Relaxed structures from a DFT study of the Si adatom on Si-terminated MnP-type RhSi(001)

They can include metastable forms and reference structures, such as a clean host or a free molecule. Learned potentials proposed many of the starting structures, and made any amorphous part.

A slab (Rh36Si37), relaxed in r2SCAN with the first 30 atoms held:
73
Lattice="9.2694 -5.5444 0 9.2694 5.5444 0 0 0 24" pbc="T T F"
Si 3.862 -1.019 6.5
Si 6.952 -1.019 6.5
Si 10.042 -1.019 6.5
Si 13.132 -1.019 6.5
Si 16.221 -1.019 6.5
Si 10.042 4.525 6.5
Rh 5.407 -2.761 7.429
Rh 8.497 -2.761 7.429
Rh 11.587 -2.761 7.429
Rh 5.407 2.784 7.429
Rh 8.497 2.784 7.429
Rh 11.587 2.784 7.429
Rh 2.317 0.012 8.035
Rh 5.407 0.011 8.035
Rh 8.497 0.011 8.035
Rh 11.587 0.012 8.035
Rh 14.677 0.012 8.035
Rh 17.766 0.011 8.035
Si 6.952 -3.791 8.964
Si 10.042 -3.791 8.964
Si 3.862 1.753 8.964
Si 6.952 1.753 8.964
Si 10.042 1.753 8.964
Si 13.132 1.753 8.964
Si 5.407 -1.753 9.689
Si 8.497 -1.753 9.689
Si 11.587 -1.753 9.689
Si 14.677 -1.753 9.689
Si 8.497 3.791 9.689
Si 11.587 3.791 9.689
Rh 0.772 -0.036 10.625
Rh 3.85 -0.028 10.626
Rh 6.944 -0.026 10.637
Rh 10.042 -0.006 10.638
Rh 13.139 -0.026 10.637
Rh 16.233 -0.028 10.626
Rh 6.978 -2.807 11.185
Rh 10.042 -2.792 11.17
Rh 13.105 -2.807 11.185
Rh 6.93 2.746 11.171
Rh 10.042 2.735 11.233
Rh 13.154 2.746 11.171
Si 5.399 1.016 12.148
Si 8.46 1.041 12.147
Si 11.624 1.041 12.147
Si 14.685 1.016 12.148
Si 8.529 -4.551 12.17
Si 2.286 0.993 12.17
Si 3.84 -1.01 12.839
Si 10.042 -1.01 12.816
Si 16.244 -1.01 12.839
Si 7.019 -1.041 12.886
Si 13.064 -1.041 12.886
Si 10.042 4.36 12.943
Rh 8.517 -2.721 13.722
Rh 11.567 -2.72 13.722
Rh 5.526 -2.8 13.784
Rh 5.288 2.744 13.784
Rh 8.176 2.755 13.771
Rh 11.908 2.755 13.771
Rh 5.382 -0.085 14.314
Rh 14.702 -0.085 14.314
Rh 2.218 0.019 14.371
Rh 17.866 0.019 14.371
Rh 8.585 0.029 14.457
Rh 11.499 0.029 14.457
Si 10.042 1.924 14.724
Si 7.003 -3.99 15.055
Si 3.811 1.554 15.055
Si 6.83 1.532 15.169
Si 13.254 1.532 15.169
Si 10.042 -1.694 15.435
Si 10.042 -4.011 15.562

A slab (Rh36Si37), relaxed in r2SCAN with the first 30 atoms held:
73
Lattice="9.2694 -5.5444 0 9.2694 5.5444 0 0 0 24" pbc="T T F"
Si 3.862 -1.019 6.5
Si 6.952 -1.019 6.5
Si 10.042 -1.019 6.5
Si 13.132 -1.019 6.5
Si 16.221 -1.019 6.5
Si 10.042 4.525 6.5
Rh 5.407 -2.761 7.429
Rh 8.497 -2.761 7.429
Rh 11.587 -2.761 7.429
Rh 5.407 2.784 7.429
Rh 8.497 2.784 7.429
Rh 11.587 2.784 7.429
Rh 2.317 0.012 8.035
Rh 5.407 0.011 8.035
Rh 8.497 0.011 8.035
Rh 11.587 0.012 8.035
Rh 14.677 0.012 8.035
Rh 17.766 0.011 8.035
Si 6.952 -3.791 8.964
Si 10.042 -3.791 8.964
Si 3.862 1.753 8.964
Si 6.952 1.753 8.964
Si 10.042 1.753 8.964
Si 13.132 1.753 8.964
Si 5.407 -1.753 9.689
Si 8.497 -1.753 9.689
Si 11.587 -1.753 9.689
Si 14.677 -1.753 9.689
Si 8.497 3.791 9.689
Si 11.587 3.791 9.689
Rh 0.748 -0.017 10.646
Rh 3.88 -0.031 10.604
Rh 6.963 -0.028 10.637
Rh 13.122 -0.017 10.607
Rh 16.213 -0.027 10.628
Rh 10.042 -0.027 10.666
Rh 13.179 -2.791 11.145
Rh 6.924 -2.794 11.18
Rh 10.045 -2.799 11.249
Rh 6.967 2.736 11.188
Rh 10.036 2.746 11.2
Rh 13.111 2.742 11.182
Si 8.462 -4.498 12.138
Si 2.34 1.007 12.103
Si 14.674 1.05 12.13
Si 5.399 1.041 12.152
Si 8.512 0.987 12.184
Si 11.569 1.006 12.165
Si 3.829 -1.048 12.82
Si 6.837 -1.021 12.849
Si 13.213 -0.997 12.766
Si 16.208 -1.038 12.858
Si 10.048 4.505 12.909
Si 10.107 -1.161 13.039
Rh 5.283 -2.763 13.747
Rh 11.882 -2.744 13.664
Rh 5.538 2.837 13.745
Rh 8.176 -2.764 13.805
Rh 8.541 2.75 13.823
Rh 11.552 2.755 13.784
Rh 8.421 -0.074 14.34
Rh 5.293 0.045 14.345
Rh 17.698 0.029 14.307
Rh 2.383 0.067 14.32
Rh 14.622 0.001 14.448
Rh 11.785 -0.046 14.479
Si 10.062 -3.742 14.614
Si 10.054 1.443 15.04
Si 6.922 1.568 15.089
Si 6.833 -3.919 15.229
Si 13.134 1.749 15.21
Si 13.265 -1.749 15.46
Si 3.86 1.509 15.584

A slab (Rh36Si37), relaxed in r2SCAN with the first 30 atoms held:
73
Lattice="9.2694 -5.5444 0 9.2694 5.5444 0 0 0 24" pbc="T T F"
Si 3.862 -1.019 6.5
Si 6.952 -1.019 6.5
Si 10.042 -1.019 6.5
Si 13.132 -1.019 6.5
Si 16.221 -1.019 6.5
Si 10.042 4.525 6.5
Rh 5.407 -2.761 7.429
Rh 8.497 -2.761 7.429
Rh 11.587 -2.761 7.429
Rh 5.407 2.784 7.429
Rh 8.497 2.784 7.429
Rh 11.587 2.784 7.429
Rh 2.317 0.012 8.035
Rh 5.407 0.011 8.035
Rh 8.497 0.011 8.035
Rh 11.587 0.012 8.035
Rh 14.677 0.012 8.035
Rh 17.766 0.011 8.035
Si 6.952 -3.791 8.964
Si 10.042 -3.791 8.964
Si 3.862 1.753 8.964
Si 6.952 1.753 8.964
Si 10.042 1.753 8.964
Si 13.132 1.753 8.964
Si 5.407 -1.753 9.689
Si 8.497 -1.753 9.689
Si 11.587 -1.753 9.689
Si 14.677 -1.753 9.689
Si 8.497 3.791 9.689
Si 11.587 3.791 9.689
Rh 0.756 -0.028 10.609
Rh 3.861 -0.027 10.621
Rh 10.045 -0.025 10.617
Rh 13.14 -0.025 10.629
Rh 6.959 -0.024 10.658
Rh 16.219 -0.022 10.653
Rh 6.955 -2.794 11.203
Rh 10.032 -2.799 11.199
Rh 13.134 -2.802 11.181
Rh 6.951 2.745 11.194
Rh 10.042 2.745 11.193
Rh 13.14 2.743 11.186
Si 2.295 1.025 12.136
Si 8.505 1.027 12.15
Si 11.597 1.033 12.122
Si 8.503 -4.511 12.163
Si 5.403 1.015 12.159
Si 14.678 1.032 12.16
Si 13.079 -1.068 12.83
Si 3.857 -1.05 12.834
Si 10.094 -1.024 12.8
Si 10.065 4.51 12.845
Si 16.183 -1.051 12.9
Si 6.954 -1.022 12.941
Rh 11.614 2.742 13.744
Rh 5.456 2.822 13.722
Rh 5.368 -2.771 13.789
Rh 8.393 -2.739 13.813
Rh 11.541 -2.714 13.763
Rh 8.611 2.736 13.81
Rh 2.376 0.005 14.228
Rh 17.736 -0.047 14.242
Rh 5.307 0.037 14.353
Rh 8.642 -0.016 14.4
Rh 14.539 -0.002 14.443
Rh 11.621 -0.05 14.536
Si 6.947 1.558 14.977
Si 6.951 -4.01 15.08
Si 10.113 1.72 15.216
Si 13.123 1.749 15.216
Si 9.98 -1.836 15.285
Si 3.771 1.522 15.433
Si 13.221 -1.749 15.456

A slab (Rh36Si37), relaxed in r2SCAN with the first 30 atoms held:
73
Lattice="9.2694 -5.5444 0 9.2694 5.5444 0 0 0 24" pbc="T T F"
Si 3.862 -1.019 6.5
Si 6.952 -1.019 6.5
Si 10.042 -1.019 6.5
Si 13.132 -1.019 6.5
Si 16.221 -1.019 6.5
Si 10.042 4.525 6.5
Rh 5.407 -2.761 7.429
Rh 8.497 -2.761 7.429
Rh 11.587 -2.761 7.429
Rh 5.407 2.784 7.429
Rh 8.497 2.784 7.429
Rh 11.587 2.784 7.429
Rh 2.317 0.012 8.035
Rh 5.407 0.011 8.035
Rh 8.497 0.011 8.035
Rh 11.587 0.012 8.035
Rh 14.677 0.012 8.035
Rh 17.766 0.011 8.035
Si 6.952 -3.791 8.964
Si 10.042 -3.791 8.964
Si 3.862 1.753 8.964
Si 6.952 1.753 8.964
Si 10.042 1.753 8.964
Si 13.132 1.753 8.964
Si 5.407 -1.753 9.689
Si 8.497 -1.753 9.689
Si 11.587 -1.753 9.689
Si 14.677 -1.753 9.689
Si 8.497 3.791 9.689
Si 11.587 3.791 9.689
Rh 0.744 -0.03 10.606
Rh 3.891 -0.03 10.607
Rh 10.041 -0.022 10.625
Rh 13.132 -0.022 10.625
Rh 6.967 -0.027 10.669
Rh 16.206 -0.027 10.669
Rh 6.944 -2.803 11.207
Rh 10.014 -2.8 11.168
Rh 13.159 -2.8 11.168
Rh 6.96 2.742 11.207
Rh 10.049 2.752 11.189
Rh 13.125 2.752 11.189
Si 2.317 1.008 12.092
Si 11.587 1.04 12.133
Si 8.503 -4.532 12.174
Si 5.401 1.013 12.174
Si 8.509 1.026 12.166
Si 14.664 1.026 12.167
Si 10.083 -1.064 12.809
Si 13.089 -1.065 12.809
Si 6.987 -1.06 12.94
Si 16.186 -1.061 12.941
Si 3.804 -1.015 12.862
Si 10.101 4.529 12.862
Rh 11.585 -2.72 13.637
Rh 11.588 2.769 13.745
Rh 5.278 -2.811 13.806
Rh 8.436 -2.739 13.767
Rh 8.628 2.734 13.806
Rh 5.466 2.805 13.767
Rh 2.317 0.12 14.249
Rh 5.41 -0.052 14.269
Rh 17.765 -0.052 14.269
Rh 11.586 -0.085 14.484
Rh 8.681 -0.031 14.45
Rh 14.492 -0.032 14.451
Si 6.943 -4.004 14.981
Si 6.961 1.543 14.98
Si 10.13 1.679 15.221
Si 13.044 1.678 15.221
Si 9.983 -1.939 15.403
Si 13.189 -1.941 15.403
Si 11.585 -3.583 15.958

A slab (Rh36Si37), relaxed in r2SCAN with the first 30 atoms held:
73
Lattice="9.2694 -5.5444 0 9.2694 5.5444 0 0 0 24" pbc="T T F"
Si 3.862 -1.019 6.5
Si 6.952 -1.019 6.5
Si 10.042 -1.019 6.5
Si 13.132 -1.019 6.5
Si 16.221 -1.019 6.5
Si 10.042 4.525 6.5
Rh 5.407 -2.761 7.429
Rh 8.497 -2.761 7.429
Rh 11.587 -2.761 7.429
Rh 5.407 2.784 7.429
Rh 8.497 2.784 7.429
Rh 11.587 2.784 7.429
Rh 2.317 0.012 8.035
Rh 5.407 0.011 8.035
Rh 8.497 0.011 8.035
Rh 11.587 0.012 8.035
Rh 14.677 0.012 8.035
Rh 17.766 0.011 8.035
Si 6.952 -3.791 8.964
Si 10.042 -3.791 8.964
Si 3.862 1.753 8.964
Si 6.952 1.753 8.964
Si 10.042 1.753 8.964
Si 13.132 1.753 8.964
Si 5.407 -1.753 9.689
Si 8.497 -1.753 9.689
Si 11.587 -1.753 9.689
Si 14.677 -1.753 9.689
Si 8.497 3.791 9.689
Si 11.587 3.791 9.689
Rh 0.784 -0.028 10.626
Rh 3.862 -0.036 10.625
Rh 6.94 -0.028 10.626
Rh 10.034 -0.026 10.637
Rh 13.132 -0.006 10.638
Rh 16.229 -0.027 10.637
Rh 6.974 -2.798 11.171
Rh 10.068 -2.806 11.185
Rh 13.132 -2.792 11.17
Rh 6.926 2.738 11.185
Rh 10.02 2.746 11.171
Rh 13.132 2.735 11.233
Si 8.505 -4.528 12.148
Si 8.489 1.016 12.148
Si 11.55 1.041 12.147
Si 14.714 1.041 12.147
Si 2.349 0.993 12.17
Si 5.375 0.993 12.17
Si 6.93 -1.01 12.839
Si 13.132 -1.01 12.816
Si 10.064 4.534 12.839
Si 3.862 -1.183 12.942
Si 10.11 -1.041 12.886
Si 16.154 -1.041 12.886
Rh 11.607 -2.721 13.722
Rh 5.387 2.824 13.722
Rh 5.727 -2.789 13.771
Rh 8.615 -2.8 13.785
Rh 8.379 2.744 13.785
Rh 11.267 2.755 13.771
Rh 8.473 -0.084 14.314
Rh 17.791 -0.085 14.314
Rh 2.417 0.019 14.371
Rh 5.308 0.019 14.371
Rh 11.675 0.029 14.458
Rh 14.588 0.029 14.458
Si 13.132 1.924 14.726
Si 10.094 -3.991 15.054
Si 6.9 1.554 15.054
Si 7.073 -4.012 15.169
Si 9.921 1.532 15.169
Si 13.132 -1.695 15.435
Si 3.862 1.533 15.562

A slab (Rh36Si37), relaxed in r2SCAN with the first 30 atoms held:
73
Lattice="9.2694 -5.5444 0 9.2694 5.5444 0 0 0 24" pbc="T T F"
Si 3.862 -1.019 6.5
Si 6.952 -1.019 6.5
Si 10.042 -1.019 6.5
Si 13.132 -1.019 6.5
Si 16.221 -1.019 6.5
Si 10.042 4.525 6.5
Rh 5.407 -2.761 7.429
Rh 8.497 -2.761 7.429
Rh 11.587 -2.761 7.429
Rh 5.407 2.784 7.429
Rh 8.497 2.784 7.429
Rh 11.587 2.784 7.429
Rh 2.317 0.012 8.035
Rh 5.407 0.011 8.035
Rh 8.497 0.011 8.035
Rh 11.587 0.012 8.035
Rh 14.677 0.012 8.035
Rh 17.766 0.011 8.035
Si 6.952 -3.791 8.964
Si 10.042 -3.791 8.964
Si 3.862 1.753 8.964
Si 6.952 1.753 8.964
Si 10.042 1.753 8.964
Si 13.132 1.753 8.964
Si 5.407 -1.753 9.689
Si 8.497 -1.753 9.689
Si 11.587 -1.753 9.689
Si 14.677 -1.753 9.689
Si 8.497 3.791 9.689
Si 11.587 3.791 9.689
Rh 0.785 -0.028 10.626
Rh 3.862 -0.036 10.625
Rh 6.94 -0.027 10.626
Rh 10.034 -0.026 10.637
Rh 13.132 -0.006 10.638
Rh 16.229 -0.026 10.637
Rh 6.974 -2.798 11.171
Rh 10.068 -2.806 11.185
Rh 13.132 -2.792 11.17
Rh 6.926 2.738 11.185
Rh 10.02 2.746 11.171
Rh 13.132 2.735 11.233
Si 8.505 -4.528 12.148
Si 8.489 1.016 12.148
Si 11.55 1.041 12.147
Si 14.714 1.041 12.147
Si 2.349 0.993 12.17
Si 5.375 0.993 12.17
Si 6.929 -1.01 12.839
Si 13.132 -1.01 12.816
Si 10.064 4.534 12.838
Si 3.862 -1.184 12.943
Si 10.109 -1.04 12.885
Si 16.154 -1.04 12.886
Rh 11.607 -2.72 13.722
Rh 5.387 2.824 13.722
Rh 5.728 -2.789 13.771
Rh 8.616 -2.8 13.784
Rh 8.379 2.744 13.784
Rh 11.266 2.755 13.771
Rh 8.473 -0.084 14.314
Rh 17.792 -0.084 14.314
Rh 2.416 0.019 14.371
Rh 5.307 0.019 14.371
Rh 11.675 0.029 14.457
Rh 14.588 0.029 14.457
Si 13.131 1.925 14.724
Si 10.093 -3.99 15.055
Si 6.901 1.554 15.054
Si 7.074 -4.012 15.169
Si 9.92 1.533 15.169
Si 13.131 -1.694 15.435
Si 3.861 1.534 15.562

A slab (Rh36Si37), relaxed in r2SCAN with the first 30 atoms held:
73
Lattice="9.2694 -5.5444 0 9.2694 5.5444 0 0 0 24" pbc="T T F"
Si 3.862 -1.019 6.5
Si 6.952 -1.019 6.5
Si 10.042 -1.019 6.5
Si 13.132 -1.019 6.5
Si 16.221 -1.019 6.5
Si 10.042 4.525 6.5
Rh 5.407 -2.761 7.429
Rh 8.497 -2.761 7.429
Rh 11.587 -2.761 7.429
Rh 5.407 2.784 7.429
Rh 8.497 2.784 7.429
Rh 11.587 2.784 7.429
Rh 2.317 0.012 8.035
Rh 5.407 0.011 8.035
Rh 8.497 0.011 8.035
Rh 11.587 0.012 8.035
Rh 14.677 0.012 8.035
Rh 17.766 0.011 8.035
Si 6.952 -3.791 8.964
Si 10.042 -3.791 8.964
Si 3.862 1.753 8.964
Si 6.952 1.753 8.964
Si 10.042 1.753 8.964
Si 13.132 1.753 8.964
Si 5.407 -1.753 9.689
Si 8.497 -1.753 9.689
Si 11.587 -1.753 9.689
Si 14.677 -1.753 9.689
Si 8.497 3.791 9.689
Si 11.587 3.791 9.689
Rh 0.772 -0.026 10.605
Rh 3.858 -0.027 10.627
Rh 6.943 -0.029 10.638
Rh 10.042 -0.017 10.608
Rh 13.141 -0.03 10.639
Rh 16.226 -0.027 10.627
Rh 6.971 -2.805 11.195
Rh 10.042 -2.793 11.208
Rh 13.112 -2.805 11.195
Rh 6.942 2.743 11.186
Rh 10.042 2.744 11.21
Rh 13.142 2.743 11.186
Si 8.481 1.033 12.138
Si 11.603 1.034 12.138
Si 8.514 -4.516 12.156
Si 2.3 1.029 12.156
Si 5.4 1.017 12.154
Si 14.684 1.017 12.155
Si 10.042 -0.996 12.788
Si 10.042 4.489 12.813
Si 7.011 -1.053 12.89
Si 13.073 -1.054 12.89
Si 3.837 -1.045 12.863
Si 16.246 -1.045 12.863
Rh 5.484 -2.78 13.791
Rh 8.492 -2.727 13.81
Rh 11.592 -2.727 13.81
Rh 5.33 2.764 13.791
Rh 8.365 2.77 13.751
Rh 11.719 2.77 13.751
Rh 2.286 -0.018 14.33
Rh 5.397 -0.042 14.313
Rh 14.687 -0.042 14.313
Rh 17.797 -0.018 14.33
Rh 8.569 0.032 14.428
Rh 11.515 0.032 14.428
Si 6.992 -3.997 15.11
Si 3.822 1.546 15.11
Si 6.892 1.588 15.123
Si 13.191 1.588 15.123
Si 10.042 -1.727 15.275
Si 10.042 1.735 15.276
Si 10.042 3.991 15.422

A slab (Rh36Si37), relaxed in r2SCAN with the first 30 atoms held:
73
Lattice="9.2694 -5.5444 0 9.2694 5.5444 0 0 0 24" pbc="T T F"
Si 3.862 -1.019 6.5
Si 6.952 -1.019 6.5
Si 10.042 -1.019 6.5
Si 13.132 -1.019 6.5
Si 16.221 -1.019 6.5
Si 10.042 4.525 6.5
Rh 5.407 -2.761 7.429
Rh 8.497 -2.761 7.429
Rh 11.587 -2.761 7.429
Rh 5.407 2.784 7.429
Rh 8.497 2.784 7.429
Rh 11.587 2.784 7.429
Rh 2.317 0.012 8.035
Rh 5.407 0.011 8.035
Rh 8.497 0.011 8.035
Rh 11.587 0.012 8.035
Rh 14.677 0.012 8.035
Rh 17.766 0.011 8.035
Si 6.952 -3.791 8.964
Si 10.042 -3.791 8.964
Si 3.862 1.753 8.964
Si 6.952 1.753 8.964
Si 10.042 1.753 8.964
Si 13.132 1.753 8.964
Si 5.407 -1.753 9.689
Si 8.497 -1.753 9.689
Si 11.587 -1.753 9.689
Si 14.677 -1.753 9.689
Si 8.497 3.791 9.689
Si 11.587 3.791 9.689
Rh 0.762 -0.035 10.614
Rh 3.89 -0.022 10.636
Rh 6.96 -0.032 10.626
Rh 10.035 -0.016 10.639
Rh 16.21 -0.03 10.63
Rh 13.14 -0.024 10.671
Rh 10 -2.792 11.141
Rh 6.924 -2.813 11.183
Rh 13.149 -2.794 11.219
Rh 6.985 2.745 11.173
Rh 10.053 2.741 11.19
Rh 13.138 2.748 11.204
Si 8.505 -4.503 12.139
Si 2.316 1.009 12.095
Si 5.428 1.048 12.146
Si 8.486 1.044 12.165
Si 11.598 0.992 12.172
Si 14.674 0.997 12.189
Si 9.966 -1.018 12.834
Si 16.345 -1.035 12.843
Si 6.898 -1.064 12.854
Si 3.853 -1.036 12.915
Si 10.088 4.497 12.856
Si 13.139 -1.158 12.998
Rh 11.348 -2.735 13.588
Rh 5.374 -2.777 13.823
Rh 8.361 -2.752 13.752
Rh 11.595 2.743 13.776
Rh 5.713 2.794 13.761
Rh 8.631 2.79 13.8
Rh 8.44 -0.009 14.332
Rh 2.29 0.122 14.306
Rh 5.426 0.084 14.318
Rh 17.851 0.058 14.334
Rh 14.781 -0.046 14.354
Rh 11.506 -0.134 14.572
Si 13.121 1.46 15.008
Si 3.889 1.957 14.988
Si 10.03 1.562 15.15
Si 6.996 -3.937 15.187
Si 9.967 -3.759 15.311
Si 7.024 1.639 15.265
Si 11.577 -2.151 16.006

A slab (Rh36Si37), relaxed in r2SCAN with the first 30 atoms held:
73
Lattice="9.2694 -5.5444 0 9.2694 5.5444 0 0 0 24" pbc="T T F"
Si 3.862 -1.019 6.5
Si 6.952 -1.019 6.5
Si 10.042 -1.019 6.5
Si 13.132 -1.019 6.5
Si 16.221 -1.019 6.5
Si 10.042 4.525 6.5
Rh 5.407 -2.761 7.429
Rh 8.497 -2.761 7.429
Rh 11.587 -2.761 7.429
Rh 5.407 2.784 7.429
Rh 8.497 2.784 7.429
Rh 11.587 2.784 7.429
Rh 2.317 0.012 8.035
Rh 5.407 0.011 8.035
Rh 8.497 0.011 8.035
Rh 11.587 0.012 8.035
Rh 14.677 0.012 8.035
Rh 17.766 0.011 8.035
Si 6.952 -3.791 8.964
Si 10.042 -3.791 8.964
Si 3.862 1.753 8.964
Si 6.952 1.753 8.964
Si 10.042 1.753 8.964
Si 13.132 1.753 8.964
Si 5.407 -1.753 9.689
Si 8.497 -1.753 9.689
Si 11.587 -1.753 9.689
Si 14.677 -1.753 9.689
Si 8.497 3.791 9.689
Si 11.587 3.791 9.689
Rh 0.754 -0.035 10.597
Rh 3.888 -0.034 10.606
Rh 10.027 -0.02 10.636
Rh 13.137 -0.02 10.635
Rh 6.958 -0.027 10.673
Rh 16.203 -0.012 10.663
Rh 10.088 -2.792 11.148
Rh 13.158 -2.8 11.162
Rh 6.962 2.746 11.197
Rh 10.018 2.738 11.184
Rh 13.095 2.748 11.177
Rh 6.928 -2.788 11.26
Si 8.522 -4.493 12.109
Si 2.312 1.01 12.092
Si 11.582 1.043 12.132
Si 14.644 1.06 12.15
Si 5.411 1.001 12.174
Si 8.48 0.985 12.194
Si 3.724 -1.023 12.815
Si 10.185 -1.02 12.82
Si 10.032 4.494 12.839
Si 13.153 -1.027 12.855
Si 16.254 -1.043 12.928
Si 6.912 -1.168 13.087
Rh 11.726 -2.738 13.632
Rh 8.842 -2.747 13.722
Rh 5.034 -2.729 13.811
Rh 11.437 2.748 13.753
Rh 5.452 2.795 13.762
Rh 8.506 2.76 13.817
Rh 2.26 0.087 14.3
Rh 14.648 0.074 14.321
Rh 17.867 0.109 14.299
Rh 8.619 -0.067 14.366
Rh 5.194 0.028 14.357
Si 6.967 -3.658 14.557
Rh 11.608 -0.116 14.592
Si 6.926 1.441 14.936
Si 10.067 1.577 15.175
Si 12.978 1.618 15.213
Si 3.815 1.728 15.343
Si 10.159 -3.795 15.391
Si 11.623 -2.06 16.043

A slab (Rh36Si37), relaxed in r2SCAN with the first 30 atoms held:
73
Lattice="9.2694 -5.5444 0 9.2694 5.5444 0 0 0 24" pbc="T T F"
Si 3.862 -1.019 6.5
Si 6.952 -1.019 6.5
Si 10.042 -1.019 6.5
Si 13.132 -1.019 6.5
Si 16.221 -1.019 6.5
Si 10.042 4.525 6.5
Rh 5.407 -2.761 7.429
Rh 8.497 -2.761 7.429
Rh 11.587 -2.761 7.429
Rh 5.407 2.784 7.429
Rh 8.497 2.784 7.429
Rh 11.587 2.784 7.429
Rh 2.317 0.012 8.035
Rh 5.407 0.011 8.035
Rh 8.497 0.011 8.035
Rh 11.587 0.012 8.035
Rh 14.677 0.012 8.035
Rh 17.766 0.011 8.035
Si 6.952 -3.791 8.964
Si 10.042 -3.791 8.964
Si 3.862 1.753 8.964
Si 6.952 1.753 8.964
Si 10.042 1.753 8.964
Si 13.132 1.753 8.964
Si 5.407 -1.753 9.689
Si 8.497 -1.753 9.689
Si 11.587 -1.753 9.689
Si 14.677 -1.753 9.689
Si 8.497 3.791 9.689
Si 11.587 3.791 9.689
Rh 0.764 -0.026 10.637
Rh 3.862 -0.006 10.638
Rh 6.96 -0.026 10.637
Rh 10.054 -0.028 10.626
Rh 13.132 -0.036 10.625
Rh 16.21 -0.028 10.626
Rh 6.926 -2.806 11.185
Rh 10.02 -2.798 11.171
Rh 13.132 -2.809 11.233
Rh 6.974 2.746 11.171
Rh 10.068 2.738 11.185
Rh 13.132 2.753 11.17
Si 8.489 -4.528 12.148
Si 2.28 1.041 12.147
Si 5.445 1.041 12.147
Si 8.505 1.016 12.148
Si 11.618 0.993 12.17
Si 14.645 0.993 12.17
Si 3.862 -1.01 12.816
Si 10.064 -1.01 12.839
Si 16.199 -1.01 12.839
Si 13.132 -1.184 12.942
Si 6.885 -1.041 12.886
Si 10.109 4.504 12.886
Rh 5.387 -2.72 13.722
Rh 11.607 2.824 13.722
Rh 8.379 -2.8 13.785
Rh 11.267 -2.789 13.771
Rh 8.615 2.744 13.785
Rh 5.727 2.755 13.771
Rh 8.522 -0.084 14.314
Rh 17.742 -0.085 14.314
Rh 11.686 0.019 14.371
Rh 14.577 0.019 14.371
Rh 2.406 0.029 14.458
Rh 5.319 0.029 14.457
Si 3.862 1.924 14.726
Si 6.9 -3.991 15.054
Si 10.094 1.554 15.054
Si 9.921 -4.012 15.169
Si 7.074 1.532 15.169
Si 3.862 -1.694 15.436
Si 13.132 1.533 15.562
